Relaxed structures: I4/mmm CaO2(001) on P42/mnm GeO2(100)

6 cells of CaO2(001) on 5 of GeO2(100), with [120] along [012]; the film is strained by +0.2% and −1.8% in the plane and +1.0% along its normal. The learned potential PET-MAD placed the film on the substrate, for up to three pairs of terminations. DFT then relaxed up to 6 Å on each side of the interface, with the rest of the substrate held and the rest of the film rigid, and the same atoms of each slab alone.

The interface (36 Ca, 40 Ge and 152 O atoms), relaxed in r2SCAN+rVV10:
228
Lattice="-5.7505 4.3996 0 -2.8753 -8.7991 0 0 0 51.2" pbc="T T F"
O -2.876 -7.196 6.528
O -5.751 -2.797 6.528
O -2.876 -2.797 6.528
O -5.751 1.603 6.528
O -2.876 1.603 6.528
Ge -4.314 -6.675 7.5
Ge -7.189 -2.275 7.5
Ge -4.314 -2.275 7.5
Ge -1.438 -2.275 7.5
Ge -4.314 2.125 7.5
O -5.75 -5.596 8.27
O -2.875 -5.596 8.27
O -5.75 -1.196 8.27
O -2.875 -1.196 8.27
O -5.75 3.203 8.27
O -7.188 -3.476 8.884
O -4.313 -3.476 8.884
O -1.438 -3.476 8.884
O -4.313 0.923 8.884
O -1.438 0.923 8.884
Ge -2.875 -8.797 9.698
Ge -5.75 -4.397 9.698
Ge -2.875 -4.397 9.698
Ge -5.75 0.002 9.698
Ge -2.875 0.002 9.698
O -7.188 -5.254 10.543
O -4.312 -5.254 10.543
O -7.188 -0.855 10.543
O -4.312 -0.855 10.543
O -1.437 -0.855 10.543
O -2.875 -7.454 11.05
O -5.751 -3.055 11.05
O -2.875 -3.055 11.05
O -5.751 1.345 11.05
O -2.875 1.345 11.05
Ge -4.313 -6.599 11.901
Ge -7.188 -2.2 11.901
Ge -4.313 -2.2 11.901
Ge -1.438 -2.2 11.901
Ge -4.313 2.2 11.901
O -5.75 -5.744 12.757
O -2.875 -5.744 12.757
O -5.75 -1.344 12.757
O -2.875 -1.344 12.757
O -5.75 3.055 12.757
O -7.188 -3.544 13.245
O -4.313 -3.544 13.245
O -1.438 -3.544 13.245
O -4.313 0.856 13.245
O -1.438 0.856 13.245
Ge -5.75 -4.4 14.101
Ge -2.875 -4.4 14.101
Ge -5.75 0 14.101
Ge -2.875 0 14.101
Ge 0 0 14.101
O -7.188 -5.255 14.957
O -4.313 -5.255 14.957
O -7.188 -0.856 14.957
O -4.313 -0.856 14.957
O -1.438 -0.856 14.957
O -2.875 -7.455 15.445
O -5.75 -3.055 15.445
O -2.875 -3.055 15.445
O -5.75 1.344 15.445
O -2.875 1.344 15.445
Ge -4.313 -6.599 16.301
Ge -7.188 -2.2 16.301
Ge -4.313 -2.2 16.301
Ge -1.438 -2.2 16.301
Ge -4.313 2.2 16.301
O -5.75 -5.744 17.156
O -2.875 -5.744 17.156
O -5.75 -1.344 17.156
O -2.875 -1.344 17.156
O -5.75 3.055 17.156
O -7.188 -3.544 17.645
O -4.313 -3.544 17.645
O -1.438 -3.544 17.645
O -4.313 0.856 17.645
O -1.438 0.856 17.645
Ge -5.75 -4.4 18.5
Ge -2.875 -4.4 18.5
Ge -5.75 0 18.5
Ge -2.875 0 18.5
Ge 0 0 18.5
O -4.313 -5.261 19.347
O -7.19 -5.26 19.354
O -7.185 -0.854 19.352
O -4.311 -0.857 19.354
O -1.437 -0.857 19.362
O -2.872 -7.457 19.855
O -5.747 -3.059 19.869
O -2.872 -3.056 19.872
O -5.754 1.334 19.878
O -2.88 1.333 19.862
Ge -4.313 -6.608 20.697
Ge -7.189 -2.19 20.698
Ge -4.307 -2.189 20.707
Ge -1.437 -2.197 20.727
Ge -4.316 2.191 20.71
O -5.754 -5.682 21.501
O -2.882 -5.678 21.512
O -5.746 -1.278 21.529
O -2.875 -1.279 21.547
O -5.741 3.115 21.544
O -7.194 -3.396 22.124
O -4.307 -3.398 22.138
O -1.432 1.002 22.128
O -1.438 -3.398 22.167
O -4.309 0.99 22.159
Ge -5.744 -4.447 22.841
Ge -2.88 -4.504 22.915
Ge -5.758 -0.087 22.928
Ge -2.867 -0.061 22.925
Ge -5.739 4.331 22.922
O -4.349 -5.043 23.85
O -7.137 -5.001 23.865
O -7.202 -0.68 23.854
O -4.312 -0.615 23.916
O -1.421 -0.571 23.9
O -4.988 -2.991 26.088
O -3.648 1.335 26.092
Ca -5.735 -5.233 26.191
O -2.055 -1.569 26.343
O -3.549 -6.003 26.365
O -7.919 -4.466 26.401
O -6.564 -0.097 26.355
Ca -4.31 -0.833 26.553
Ca -2.883 -3.792 27.25
Ca -7.123 -2.336 27.207
Ca -1.496 0.67 27.19
Ca -5.731 2.134 27.244
O -5.133 -3.416 27.531
O -3.476 1.764 27.531
O -3.429 -5.996 27.844
O -2.422 -1.527 27.8
O -6.186 -0.133 27.808
O -8.09 -4.46 27.873
O -5.742 -5.227 29.65
O -2.863 -3.749 29.657
O -7.149 -2.286 29.659
O -4.305 -0.83 29.65
O -1.466 0.633 29.659
O -5.751 2.087 29.657
Ca -3.61 -5.964 30.32
Ca -7.879 -4.496 30.317
Ca -2.165 -1.55 30.385
Ca -6.446 -0.108 30.385
Ca -5.023 -3.034 30.458
Ca -3.591 1.375 30.454
O -5.745 -5.23 31.148
O -2.87 -3.763 31.148
O -7.183 -2.297 31.148
O -4.307 -0.83 31.148
O -1.432 0.636 31.148
O -5.745 2.103 31.148
O -3.588 -5.963 32.99
O -7.901 -4.497 32.99
O -5.026 -3.03 32.99
O -2.15 -1.564 32.99
O -6.463 -0.097 32.99
O -3.588 1.369 32.99
Ca -5.744 -5.23 33.744
Ca -2.869 -3.763 33.744
Ca -7.182 -2.297 33.744
Ca -4.307 -0.83 33.744
Ca -1.431 0.636 33.744
Ca -5.744 2.103 33.744
O -3.588 -5.963 34.498
O -7.901 -4.497 34.498
O -5.026 -3.03 34.498
O -2.151 -1.563 34.498
O -6.464 -0.097 34.498
O -3.589 1.369 34.498
O -5.745 -5.23 36.34
O -2.869 -3.763 36.34
O -7.182 -2.297 36.34
O -4.307 -0.83 36.34
O -1.432 0.636 36.34
O -5.745 2.103 36.34
Ca -3.588 -5.963 37.094
Ca -7.901 -4.497 37.094
Ca -5.025 -3.03 37.094
Ca -2.15 -1.563 37.094
Ca -6.463 -0.097 37.094
Ca -3.588 1.37 37.094
O -5.745 -5.23 37.848
O -2.87 -3.763 37.848
O -7.183 -2.297 37.848
O -4.307 -0.83 37.848
O -1.432 0.636 37.848
O -5.745 2.103 37.848
O -3.588 -5.963 39.69
O -7.901 -4.497 39.69
O -5.026 -3.03 39.69
O -2.15 -1.564 39.69
O -6.463 -0.097 39.69
O -3.588 1.369 39.69
Ca -5.75 -5.23 40.426
Ca -2.874 -3.763 40.426
Ca -7.187 -2.297 40.426
Ca -4.312 -0.83 40.426
Ca -1.437 0.636 40.426
Ca -5.75 2.103 40.426
O -3.597 -5.96 41.19
O -7.91 -4.493 41.19
O -5.034 -3.027 41.19
O -2.159 -1.56 41.19
O -6.472 -0.094 41.19
O -3.597 1.373 41.19
O -5.742 -5.235 43.065
O -2.867 -3.768 43.065
O -7.18 -2.302 43.065
O -4.305 -0.835 43.065
O -1.429 0.631 43.065
O -5.742 2.098 43.065
Ca -3.587 -5.97 43.756
Ca -7.899 -4.504 43.756
Ca -5.024 -3.037 43.756
Ca -2.149 -1.571 43.756
Ca -6.462 -0.104 43.756
Ca -3.587 1.363 43.756
O -5.745 -5.24 44.575
O -2.869 -3.773 44.575
O -7.182 -2.307 44.575
O -4.307 -0.84 44.575
O -1.432 0.626 44.575
O -5.744 2.093 44.575

The strained slab of I4/mmm CaO2(001) alone (36 Ca and 72 O atoms), relaxed in r2SCAN+rVV10:
108
Lattice="-5.7505 4.3996 0 -2.8753 -8.7991 0 0 0 32" pbc="T T F"
O -3.578 -5.953 6.872
O -7.891 -4.487 6.872
O -5.016 -3.021 6.873
O -2.141 -1.554 6.873
O -6.453 -0.087 6.873
O -3.578 1.379 6.873
Ca -5.734 -5.222 7.681
Ca -2.859 -3.755 7.681
Ca -7.172 -2.289 7.679
Ca -4.297 -0.822 7.681
Ca -1.422 0.644 7.681
Ca -5.734 2.111 7.68
O -3.578 -5.956 8.379
O -7.89 -4.489 8.379
O -5.016 -3.022 8.379
O -2.14 -1.556 8.379
O -6.454 -0.09 8.379
O -3.578 1.377 8.379
O -5.734 -5.205 10.237
O -2.859 -3.739 10.237
O -7.171 -2.272 10.237
O -4.296 -0.806 10.237
O -1.42 0.661 10.237
O -5.734 2.127 10.237
Ca -3.578 -5.947 10.97
Ca -7.891 -4.48 10.97
Ca -5.016 -3.014 10.97
Ca -2.141 -1.547 10.97
Ca -6.454 -0.081 10.967
Ca -3.578 1.386 10.97
O -5.736 -5.221 11.731
O -2.861 -3.755 11.731
O -7.174 -2.288 11.731
O -4.298 -0.822 11.731
O -1.423 0.645 11.731
O -5.736 2.111 11.731
O -3.579 -5.955 13.573
O -7.892 -4.488 13.573
O -5.017 -3.022 13.573
O -2.142 -1.555 13.573
O -6.454 -0.089 13.573
O -3.579 1.378 13.573
Ca -5.735 -5.222 14.327
Ca -2.86 -3.755 14.327
Ca -7.173 -2.288 14.327
Ca -4.298 -0.822 14.327
Ca -1.422 0.645 14.327
Ca -5.735 2.111 14.327
O -3.58 -5.955 15.081
O -7.893 -4.488 15.081
O -5.017 -3.022 15.081
O -2.142 -1.555 15.081
O -6.455 -0.089 15.081
O -3.58 1.378 15.081
O -5.736 -5.222 16.923
O -2.86 -3.755 16.923
O -7.173 -2.289 16.923
O -4.298 -0.822 16.923
O -1.423 0.644 16.923
O -5.736 2.111 16.923
Ca -3.579 -5.955 17.677
Ca -7.892 -4.488 17.677
Ca -5.016 -3.022 17.677
Ca -2.141 -1.555 17.677
Ca -6.454 -0.089 17.677
Ca -3.579 1.378 17.677
O -5.736 -5.221 18.431
O -2.861 -3.755 18.431
O -7.174 -2.288 18.431
O -4.298 -0.822 18.431
O -1.423 0.645 18.431
O -5.736 2.111 18.431
O -3.579 -5.955 20.273
O -7.892 -4.488 20.273
O -5.017 -3.022 20.273
O -2.142 -1.555 20.273
O -6.454 -0.089 20.273
O -3.579 1.378 20.273
Ca -5.741 -5.221 21.009
Ca -2.866 -3.755 21.009
Ca -7.178 -2.288 21.009
Ca -4.303 -0.822 21.009
Ca -1.428 0.645 21.009
Ca -5.741 2.111 21.009
O -3.588 -5.952 21.773
O -7.901 -4.485 21.773
O -5.025 -3.019 21.773
O -2.15 -1.552 21.773
O -6.463 -0.086 21.773
O -3.588 1.381 21.773
O -5.733 -5.226 23.647
O -2.858 -3.76 23.647
O -7.171 -2.293 23.647
O -4.296 -0.827 23.647
O -1.42 0.639 23.647
O -5.733 2.106 23.647
Ca -3.578 -5.962 24.339
Ca -7.891 -4.495 24.339
Ca -5.015 -3.029 24.339
Ca -2.14 -1.562 24.339
Ca -6.453 -0.096 24.339
Ca -3.578 1.371 24.339
O -5.736 -5.231 25.157
O -2.86 -3.765 25.157
O -7.173 -2.298 25.157
O -4.298 -0.832 25.157
O -1.423 0.635 25.157
O -5.736 2.101 25.157
